Relaxed structures from a DFT study of interstitial F in amorphous In-Ga-Zn oxide (In:Ga:Zn = 2:1:2)

They can include metastable forms and reference structures, such as a clean host or a free molecule. Learned potentials proposed many of the starting structures, and made any amorphous part.

A periodic cell (FGa14In28O91Zn28, charge -1), relaxed in r2SCAN:
162
Lattice="12.7405 0 0 0 12.7405 0 0 0 12.7405" pbc="T T T"
O 6.012 7.346 0.109
Ga 3.257 1.431 0.324
Ga 8.083 11.665 0.283
O 2.18 12.622 0.409
O 1.326 9.62 0.554
In 1.67 4.806 0.665
O 11.885 12.006 0.679
O 12.613 3.67 0.806
In 11.039 5.396 0.762
O 9.73 7.217 1.036
Zn 4.299 7.765 0.952
Ga 8.345 2.538 1.144
O 3.068 3.203 1.077
O 0.37 6.479 1.051
O 7.862 0.516 1.289
O 10.141 1.891 1.288
In 7.7 6.506 1.308
In 4.876 4.301 1.371
O 3.45 6 1.368
O 9.391 10.888 1.387
O 9.017 4.42 1.625
In 5.865 0.609 1.842
O 6.489 2.738 1.832
In 0.2 10.694 1.99
In 10.177 0.039 2.228
O 3.811 1.019 2.237
O 7.613 8.495 2.187
In 9.641 8.963 2.232
O 6.356 5.426 2.452
O 11.776 8.942 2.476
O 4.463 8.588 2.692
In 12.579 3.428 2.902
O 11.382 5.224 2.856
Zn 12.7 7.067 2.877
O 5.346 11.584 2.983
Zn 3.343 12.055 3.009
O 1.69 4.409 3.097
O 0.909 1.659 3.215
In 6.222 9.483 3.339
O 1.893 10.809 3.303
In 2.8 2.516 3.393
Ga 6.648 3.842 3.427
Ga 9.762 4.176 3.371
In 3.044 5.957 3.44
O 11.632 11.73 3.377
Zn 2.834 9.109 3.501
O 4.574 3.707 3.574
O 1.74 7.542 3.661
O 8.284 3.023 3.793
O 9.023 0.094 4.007
O 10.956 2.78 4.016
Zn 12.708 0.335 4.126
O 9.602 9.18 4.38
Zn 11.568 9.245 4.51
O 9.448 5.509 4.709
Zn 9.006 11.061 4.667
O 12.176 7.298 4.764
O 7.053 10.677 4.89
O 3.409 12.501 4.947
O 6.082 1.411 5.089
O 6.579 7.99 5.054
O 6.532 4.363 5.246
In 5.468 12.129 5.22
In 8.211 1.469 5.29
O 3.77 6.009 5.306
Ga 11.042 6.089 5.48
O 2.826 2.563 5.627
Zn 1.126 7.937 5.626
O 2.898 9.194 5.643
In 2.005 11.112 5.64
In 4.867 3.014 5.71
O 0.178 9.84 5.73
Zn 11.171 2.863 5.9
In 5.752 6.221 5.911
In 8.543 7.971 5.875
O 0.439 12.63 5.898
Zn 8.343 4.559 6.038
O 11.869 4.703 6.299
O 9.988 11.298 6.377
O 9.266 2.877 6.532
Zn 6.158 9.362 6.502
O 10.293 7.288 6.687
Zn 2.858 5.316 6.834
O 5.056 10.823 6.809
In 1.722 1.291 6.899
O 7.686 6.2 6.969
O 7.568 0.072 7.067
In 11.915 11.136 7.089
O 12.493 2.333 7.207
O 4.701 4.483 7.259
O 1.956 7.176 7.344
Ga 3.287 8.471 7.292
O 5.016 7.668 7.364
O 7.926 9.422 7.395
Ga 8.521 11.235 7.45
O 2.295 11.876 7.641
Ga 12.737 4.211 7.857
O 6.921 2.743 8.041
O 4.708 0.669 8.238
O 1.784 4.527 8.157
Ga 6.495 0.944 8.35
Zn 8.86 2.903 8.469
In 11.148 7.697 8.479
O 12.008 9.501 8.482
In 4.17 11.332 8.594
Ga 5.676 3.937 8.703
O 12.136 12.276 8.775
O 12.268 6.016 8.876
Zn 8.21 6.147 8.854
O 3.376 9.396 8.865
O 1.71 1.466 9.01
Ga 5.265 7.107 9.1
In 11.749 1.49 9.16
O 8.845 11.159 9.231
O 9.676 1.402 9.348
Zn 1.309 12.249 9.274
O 6.312 5.53 9.427
O 12.241 3.516 9.546
O 9.139 4.526 9.53
In 1.598 6.235 9.482
O 9.33 7.629 9.511
Zn 8.064 9.314 9.533
Zn 3.564 1.328 9.78
O 3.692 6.65 9.926
F 5.978 10.698 9.877
O 4.839 2.958 9.979
O 6.448 8.093 10.042
Ga 8.765 0.013 10.141
O 6.979 0.612 10.136
Zn 12.696 9.828 10.189
Zn 11.324 5.031 10.37
Zn 3.142 8.463 10.546
Zn 1.093 2.839 10.618
O 1.206 8.061 10.606
O 3.765 12.056 10.594
O 1.017 11.252 10.884
Zn 3.594 4.036 11.117
O 1.801 4.809 11.22
Zn 5.605 12.356 11.247
O 12.416 1.488 11.271
O 2.746 2.164 11.405
Ga 8.783 4.268 11.357
Zn 6.238 6.004 11.431
Zn 6.03 2.547 11.572
In 9.639 7.774 11.642
O 8.324 9.382 11.633
O 11.387 6.555 11.654
O 11.345 9.303 11.658
In 6.223 9.235 11.825
O 9.334 12.264 11.794
O 10.51 4.03 11.908
O 8.175 5.937 11.902
O 7.871 2.857 12.057
O 5.26 4.439 12.094
O 4.026 9.188 12.129
In 2.692 10.866 12.132
Zn 0.445 0.012 12.192
Zn 10.68 10.958 12.304
In 0.172 8.041 12.45
O 5.106 1.111 12.579
Zn 11.356 2.378 12.603
O 6.36 11.185 12.675

A periodic cell (FGa14In28O91Zn28, charge -1), relaxed in HSE06:
162
Lattice="12.7405 0 0 0 12.7405 0 0 0 12.7405" pbc="T T T"
O 6.003 7.363 0.108
Ga 3.256 1.431 0.319
Ga 8.073 11.672 0.295
O 2.192 12.617 0.389
O 1.312 9.621 0.534
In 1.669 4.811 0.664
O 11.892 11.97 0.663
O 12.616 3.68 0.815
In 11.028 5.392 0.77
O 0.389 6.485 1.044
O 9.703 7.216 1.046
Zn 4.294 7.781 0.964
Ga 8.358 2.528 1.14
O 3.072 3.219 1.057
O 7.843 0.508 1.296
O 10.137 1.845 1.277
In 7.675 6.544 1.299
In 4.87 4.308 1.383
O 3.453 6.004 1.398
O 9.378 10.882 1.397
O 9.044 4.378 1.636
In 5.854 0.633 1.837
O 6.506 2.733 1.841
In 0.194 10.678 1.98
In 10.171 0.021 2.236
O 3.798 1.031 2.226
O 7.608 8.507 2.201
In 9.633 8.96 2.24
O 6.376 5.417 2.426
O 11.762 8.943 2.483
O 4.465 8.646 2.683
O 11.396 5.239 2.842
In 12.586 3.439 2.898
Zn 12.69 7.065 2.878
O 5.359 11.615 2.967
Zn 3.346 12.05 2.989
O 1.696 4.399 3.103
O 0.91 1.679 3.215
In 6.222 9.505 3.333
O 1.883 10.808 3.282
O 11.644 11.747 3.349
In 2.798 2.513 3.391
Ga 6.66 3.847 3.419
Ga 9.774 4.176 3.377
In 3.015 5.952 3.451
Zn 2.829 9.11 3.515
O 4.582 3.682 3.559
O 1.737 7.54 3.668
O 8.283 3.046 3.841
O 9.04 0.106 4.024
O 10.977 2.814 4.022
Zn 12.728 0.333 4.115
O 9.591 9.18 4.38
Zn 11.559 9.232 4.516
O 9.468 5.506 4.709
Zn 8.995 11.068 4.682
O 12.176 7.295 4.777
O 7.036 10.691 4.874
O 3.413 12.469 4.922
O 6.083 1.408 5.135
O 6.587 8.001 5.058
O 6.51 4.385 5.23
In 5.456 12.136 5.207
In 8.205 1.467 5.298
O 3.79 5.982 5.289
Ga 11.04 6.097 5.497
O 2.841 2.524 5.615
Zn 1.122 7.951 5.631
O 2.889 9.21 5.647
In 2.003 11.121 5.637
In 4.862 3.027 5.69
O 0.172 9.855 5.731
Zn 11.154 2.888 5.915
In 5.759 6.239 5.898
In 8.539 7.982 5.886
O 0.45 12.636 5.891
Zn 8.331 4.551 6.005
O 11.851 4.719 6.337
O 9.995 11.28 6.386
O 9.254 2.87 6.539
Zn 6.165 9.382 6.495
O 10.289 7.305 6.689
O 5.064 10.842 6.8
In 1.707 1.298 6.898
Zn 2.88 5.343 6.856
O 7.686 6.202 6.957
O 7.601 0.077 7.085
In 11.916 11.132 7.091
O 12.494 2.342 7.212
O 4.698 4.458 7.256
O 1.965 7.182 7.331
Ga 3.286 8.478 7.288
O 5.008 7.662 7.354
O 7.928 9.43 7.39
Ga 8.536 11.237 7.464
O 2.306 11.888 7.624
Ga 0 4.21 7.869
O 6.924 2.739 8.065
O 1.776 4.551 8.163
O 4.727 0.661 8.251
Ga 6.507 0.938 8.352
Zn 8.861 2.889 8.483
In 11.142 7.698 8.478
O 11.995 9.499 8.483
In 4.172 11.339 8.579
Ga 5.671 3.928 8.702
O 12.151 12.296 8.744
Zn 8.208 6.13 8.845
O 3.376 9.41 8.848
O 12.266 6.034 8.901
O 1.722 1.471 8.997
Ga 5.26 7.1 9.085
In 11.752 1.492 9.165
O 8.86 11.15 9.237
Zn 1.316 12.253 9.257
O 9.69 1.389 9.358
O 6.299 5.528 9.418
O 12.239 3.515 9.548
O 9.13 4.518 9.547
In 1.593 6.229 9.497
O 9.337 7.611 9.513
Zn 8.072 9.302 9.54
Zn 3.572 1.33 9.774
O 3.68 6.66 9.9
F 5.98 10.692 9.852
O 4.847 2.964 9.99
O 6.427 8.082 10.043
Ga 8.77 0.003 10.145
O 6.992 0.595 10.131
Zn 12.699 9.807 10.192
Zn 11.317 5.029 10.377
Zn 3.141 8.468 10.527
Zn 1.096 2.83 10.617
O 1.204 8.049 10.611
O 3.768 12.046 10.582
O 1.025 11.244 10.861
Zn 3.596 4.018 11.141
O 1.807 4.811 11.232
Zn 5.608 12.346 11.237
O 12.419 1.483 11.269
O 2.748 2.159 11.403
Ga 8.782 4.27 11.373
Zn 6.233 6.009 11.429
Zn 6.027 2.557 11.591
In 9.64 7.758 11.644
O 8.317 9.338 11.625
O 11.373 6.546 11.684
O 11.346 9.281 11.658
In 6.217 9.23 11.809
O 9.319 12.237 11.796
O 10.507 4.031 11.92
O 8.164 5.931 11.919
O 7.873 2.858 12.064
O 5.259 4.447 12.114
O 4.016 9.2 12.114
In 2.685 10.867 12.117
Zn 0.442 12.731 12.182
Zn 10.665 10.935 12.31
In 0.173 8.034 12.447
O 5.105 1.107 12.581
Zn 11.362 2.381 12.61
O 6.371 11.165 12.65
